Relaxed structures from a DFT study of SiF2(CH3)2 adsorbed on Ru(0001)

They can include metastable forms and reference structures, such as a clean host or a free molecule. Learned potentials proposed many of the starting structures, and made any amorphous part.

A slab (C2F2H6Ru64Si), relaxed in rev-vdW-DF2 with the first 32 atoms held:
75
Lattice="10.8425 0 0 -5.4212 9.3898 0 0 0 25" pbc="T T F"
Ru 0 1.565 6
Ru 2.711 1.565 6
Ru 5.421 1.565 6
Ru 8.132 1.565 6
Ru -1.355 3.912 6
Ru 1.355 3.912 6
Ru 4.066 3.912 6
Ru 6.777 3.912 6
Ru -2.711 6.26 6
Ru 0 6.26 6
Ru 2.711 6.26 6
Ru 5.421 6.26 6
Ru -4.066 8.607 6
Ru -1.355 8.607 6
Ru 1.355 8.607 6
Ru 4.066 8.607 6
Ru 1.355 0.783 8.138
Ru 4.066 0.783 8.138
Ru 6.777 0.783 8.138
Ru 9.487 0.783 8.138
Ru 0 3.13 8.138
Ru 2.711 3.13 8.138
Ru 5.421 3.13 8.138
Ru 8.132 3.13 8.138
Ru -1.355 5.477 8.138
Ru 1.355 5.477 8.138
Ru 4.066 5.477 8.138
Ru 6.777 5.477 8.138
Ru -2.711 7.825 8.138
Ru 0 7.825 8.138
Ru 2.711 7.825 8.138
Ru 5.421 7.825 8.138
Ru 0.006 1.562 10.267
Ru 2.718 1.56 10.268
Ru 5.429 1.561 10.267
Ru 8.139 1.561 10.273
Ru -1.349 3.908 10.274
Ru 1.36 3.908 10.269
Ru 4.075 3.908 10.269
Ru 6.784 3.908 10.274
Ru -2.704 6.256 10.267
Ru 0.006 6.255 10.269
Ru 2.718 6.256 10.266
Ru 5.429 6.255 10.268
Ru -4.058 8.603 10.268
Ru -1.349 8.604 10.268
Ru 1.363 8.605 10.27
Ru 4.072 8.606 10.27
Ru 1.356 0.782 12.334
Ru 4.071 0.782 12.334
Ru 6.772 0.769 12.33
Ru 9.497 0.769 12.33
Ru 0.017 3.128 12.329
Ru 2.713 3.128 12.332
Ru 5.41 3.127 12.328
Ru -1.346 5.489 12.331
Ru 1.359 5.474 12.331
Ru 4.068 5.474 12.331
Ru 6.774 5.489 12.33
Ru -2.708 7.821 12.334
Ru 0.001 7.824 12.332
Ru 2.714 7.824 12.332
Ru 5.426 7.825 12.332
Ru 8.134 3.129 12.355
F 8.136 3.013 14.897
H -1.157 5.73 15.204
H 6.487 5.669 15.207
H 5.666 4.325 16.037
H -0.283 4.416 16.03
Si 8.118 4.074 16.143
C 6.526 5.009 16.09
C -1.168 5.067 16.087
H 6.416 5.638 16.986
H -1.079 5.699 16.983
F 8.137 3.128 17.441

A slab (C2F2H6Ru64Si), relaxed in rev-vdW-DF2 with the first 32 atoms held:
75
Lattice="10.8425 0 0 -5.4212 9.3898 0 0 0 25" pbc="T T F"
Ru 0 1.565 6
Ru 2.711 1.565 6
Ru 5.421 1.565 6
Ru 8.132 1.565 6
Ru -1.355 3.912 6
Ru 1.355 3.912 6
Ru 4.066 3.912 6
Ru 6.777 3.912 6
Ru -2.711 6.26 6
Ru 0 6.26 6
Ru 2.711 6.26 6
Ru 5.421 6.26 6
Ru -4.066 8.607 6
Ru -1.355 8.607 6
Ru 1.355 8.607 6
Ru 4.066 8.607 6
Ru 1.355 0.783 8.138
Ru 4.066 0.783 8.138
Ru 6.777 0.783 8.138
Ru 9.487 0.783 8.138
Ru 0 3.13 8.138
Ru 2.711 3.13 8.138
Ru 5.421 3.13 8.138
Ru 8.132 3.13 8.138
Ru -1.355 5.477 8.138
Ru 1.355 5.477 8.138
Ru 4.066 5.477 8.138
Ru 6.777 5.477 8.138
Ru -2.711 7.825 8.138
Ru 0 7.825 8.138
Ru 2.711 7.825 8.138
Ru 5.421 7.825 8.138
Ru 0.007 1.561 10.268
Ru 2.717 1.56 10.268
Ru 5.429 1.561 10.267
Ru 8.139 1.562 10.274
Ru -1.349 3.908 10.274
Ru 1.361 3.908 10.268
Ru 4.075 3.908 10.27
Ru 6.783 3.909 10.274
Ru -2.703 6.255 10.267
Ru 0.006 6.255 10.269
Ru 2.718 6.256 10.266
Ru 5.43 6.255 10.27
Ru -4.059 8.604 10.268
Ru -1.349 8.604 10.268
Ru 1.363 8.605 10.269
Ru 4.073 8.605 10.268
Ru 1.357 0.782 12.334
Ru 4.071 0.782 12.334
Ru 6.772 0.768 12.329
Ru 9.498 0.77 12.33
Ru 0.016 3.127 12.33
Ru 2.713 3.126 12.332
Ru 5.41 3.127 12.329
Ru -1.345 5.489 12.329
Ru 1.358 5.477 12.331
Ru 4.069 5.475 12.332
Ru 6.774 5.488 12.329
Ru -2.708 7.821 12.334
Ru 0.002 7.824 12.332
Ru 2.712 7.824 12.331
Ru 5.426 7.825 12.332
Ru 8.135 3.128 12.355
F 8.036 3.186 14.896
H 9.59 0.474 15.202
H 0.32 3.258 15.205
H 8.018 0.387 16.035
H -0.421 4.651 16.032
C 9.028 0.82 16.087
Si 8.96 2.665 16.143
C -0.269 3.563 16.087
H 9.532 0.423 16.981
H 0.33 3.341 16.984
F 8.136 3.129 17.441

A slab (C2F2H6Ru64Si), relaxed in rev-vdW-DF2 with the first 32 atoms held:
75
Lattice="10.8425 0 0 -5.4212 9.3898 0 0 0 25" pbc="T T F"
Ru 0 1.565 6
Ru 2.711 1.565 6
Ru 5.421 1.565 6
Ru 8.132 1.565 6
Ru -1.355 3.912 6
Ru 1.355 3.912 6
Ru 4.066 3.912 6
Ru 6.777 3.912 6
Ru -2.711 6.26 6
Ru 0 6.26 6
Ru 2.711 6.26 6
Ru 5.421 6.26 6
Ru -4.066 8.607 6
Ru -1.355 8.607 6
Ru 1.355 8.607 6
Ru 4.066 8.607 6
Ru 1.355 0.783 8.138
Ru 4.066 0.783 8.138
Ru 6.777 0.783 8.138
Ru 9.487 0.783 8.138
Ru 0 3.13 8.138
Ru 2.711 3.13 8.138
Ru 5.421 3.13 8.138
Ru 8.132 3.13 8.138
Ru -1.355 5.477 8.138
Ru 1.355 5.477 8.138
Ru 4.066 5.477 8.138
Ru 6.777 5.477 8.138
Ru -2.711 7.825 8.138
Ru 0 7.825 8.138
Ru 2.711 7.825 8.138
Ru 5.421 7.825 8.138
Ru 0.004 1.56 10.269
Ru 2.72 1.56 10.269
Ru 5.429 1.561 10.274
Ru 8.138 1.56 10.274
Ru -1.349 3.908 10.269
Ru 1.363 3.908 10.266
Ru 4.074 3.908 10.268
Ru 6.784 3.908 10.267
Ru -2.705 6.256 10.268
Ru 0.007 6.257 10.27
Ru 2.717 6.258 10.27
Ru 5.429 6.256 10.268
Ru -4.059 8.602 10.268
Ru -1.347 8.604 10.267
Ru 1.362 8.603 10.274
Ru 4.072 8.604 10.267
Ru 1.358 0.78 12.333
Ru 4.055 0.779 12.328
Ru 9.504 0.781 12.329
Ru 0.003 3.127 12.331
Ru 2.713 3.127 12.331
Ru 5.419 3.141 12.33
Ru 8.141 3.141 12.331
Ru -1.355 5.477 12.332
Ru 1.358 5.476 12.332
Ru 4.071 5.477 12.332
Ru 6.779 5.473 12.334
Ru -2.706 7.824 12.334
Ru -0.005 7.811 12.33
Ru 2.72 7.812 12.33
Ru 5.422 7.824 12.334
Ru 6.779 0.782 12.355
F 6.788 0.664 14.896
H 5.064 3.275 15.207
H 8.262 3.416 15.211
H 4.277 1.903 16.026
Si 6.735 1.721 16.145
H 9.166 2.132 16.052
C 5.117 2.611 16.087
C 8.263 2.758 16.097
H 4.984 3.232 16.986
H 8.326 3.397 16.991
F 6.775 0.773 17.441

A slab (C2F2H6Ru64Si), relaxed in rev-vdW-DF2 with the first 32 atoms held:
75
Lattice="10.8425 0 0 -5.4212 9.3898 0 0 0 25" pbc="T T F"
Ru 0 1.565 6
Ru 2.711 1.565 6
Ru 5.421 1.565 6
Ru 8.132 1.565 6
Ru -1.355 3.912 6
Ru 1.355 3.912 6
Ru 4.066 3.912 6
Ru 6.777 3.912 6
Ru -2.711 6.26 6
Ru 0 6.26 6
Ru 2.711 6.26 6
Ru 5.421 6.26 6
Ru -4.066 8.607 6
Ru -1.355 8.607 6
Ru 1.355 8.607 6
Ru 4.066 8.607 6
Ru 1.355 0.783 8.138
Ru 4.066 0.783 8.138
Ru 6.777 0.783 8.138
Ru 9.487 0.783 8.138
Ru 0 3.13 8.138
Ru 2.711 3.13 8.138
Ru 5.421 3.13 8.138
Ru 8.132 3.13 8.138
Ru -1.355 5.477 8.138
Ru 1.355 5.477 8.138
Ru 4.066 5.477 8.138
Ru 6.777 5.477 8.138
Ru -2.711 7.825 8.138
Ru 0 7.825 8.138
Ru 2.711 7.825 8.138
Ru 5.421 7.825 8.138
Ru 0.007 1.561 10.266
Ru 2.719 1.56 10.27
Ru 5.428 1.56 10.267
Ru 8.137 1.56 10.269
Ru -1.348 3.91 10.269
Ru 1.362 3.91 10.268
Ru 4.073 3.909 10.268
Ru 6.783 3.909 10.268
Ru -2.703 6.256 10.267
Ru 0.007 6.257 10.274
Ru 2.717 6.256 10.268
Ru 5.428 6.255 10.268
Ru -4.057 8.602 10.27
Ru -1.349 8.604 10.274
Ru 1.361 8.603 10.274
Ru 4.072 8.603 10.268
Ru 1.359 0.78 12.332
Ru 4.063 0.793 12.329
Ru 6.787 0.794 12.329
Ru 9.489 0.782 12.331
Ru 0.002 3.128 12.331
Ru 2.715 3.13 12.332
Ru 5.424 3.126 12.334
Ru 8.134 3.129 12.332
Ru -1.36 5.463 12.329
Ru 1.366 5.465 12.33
Ru 4.068 5.477 12.334
Ru 6.782 5.477 12.334
Ru -2.721 7.822 12.329
Ru 2.727 7.822 12.33
Ru 5.423 7.821 12.332
Ru 0.004 7.823 12.355
F -0.094 7.876 14.899
H 1.474 5.171 15.202
H 3.032 7.964 15.209
H -0.098 5.074 16.033
H 2.284 9.35 16.041
C 0.909 5.513 16.086
Si 0.832 7.357 16.145
C 2.442 8.262 16.093
H 1.414 5.117 16.981
H 3.041 8.039 16.988
F 0.006 7.815 17.444

A slab (C2F2H6Ru64Si), relaxed in rev-vdW-DF2 with the first 32 atoms held:
75
Lattice="10.8425 0 0 -5.4212 9.3898 0 0 0 25" pbc="T T F"
Ru 0 1.565 6
Ru 2.711 1.565 6
Ru 5.421 1.565 6
Ru 8.132 1.565 6
Ru -1.355 3.912 6
Ru 1.355 3.912 6
Ru 4.066 3.912 6
Ru 6.777 3.912 6
Ru -2.711 6.26 6
Ru 0 6.26 6
Ru 2.711 6.26 6
Ru 5.421 6.26 6
Ru -4.066 8.607 6
Ru -1.355 8.607 6
Ru 1.355 8.607 6
Ru 4.066 8.607 6
Ru 1.355 0.783 8.138
Ru 4.066 0.783 8.138
Ru 6.777 0.783 8.138
Ru 9.487 0.783 8.138
Ru 0 3.13 8.138
Ru 2.711 3.13 8.138
Ru 5.421 3.13 8.138
Ru 8.132 3.13 8.138
Ru -1.355 5.477 8.138
Ru 1.355 5.477 8.138
Ru 4.066 5.477 8.138
Ru 6.777 5.477 8.138
Ru -2.711 7.825 8.138
Ru 0 7.825 8.138
Ru 2.711 7.825 8.138
Ru 5.421 7.825 8.138
Ru 0.006 1.56 10.268
Ru 2.718 1.561 10.266
Ru 5.429 1.56 10.268
Ru 8.139 1.561 10.267
Ru -1.349 3.909 10.268
Ru 1.363 3.91 10.27
Ru 4.072 3.911 10.27
Ru 6.784 3.908 10.268
Ru -2.704 6.255 10.268
Ru 0.008 6.256 10.267
Ru 2.718 6.256 10.273
Ru 5.427 6.256 10.267
Ru -4.062 8.602 10.269
Ru -1.346 8.602 10.269
Ru 1.363 8.603 10.274
Ru 4.072 8.603 10.274
Ru 1.359 0.78 12.331
Ru 4.068 0.78 12.331
Ru 6.774 0.794 12.33
Ru 9.496 0.794 12.331
Ru 0.001 3.129 12.332
Ru 2.714 3.129 12.332
Ru 5.426 3.13 12.332
Ru 8.135 3.126 12.334
Ru -1.35 5.477 12.334
Ru 1.351 5.463 12.33
Ru 4.076 5.464 12.329
Ru 6.777 5.477 12.334
Ru -2.708 7.823 12.333
Ru -0.012 7.822 12.328
Ru 5.439 7.822 12.329
Ru 2.713 7.824 12.355
F 2.714 7.7 14.894
H 6.536 0.998 15.205
H 9.732 1 15.206
H 0.266 9.057 16.031
H 5.161 9.059 16.03
C 6.56 0.334 16.087
C 9.709 0.335 16.087
Si 2.714 8.76 16.141
H 6.46 0.964 16.984
H 9.809 0.965 16.985
F 2.714 7.812 17.438
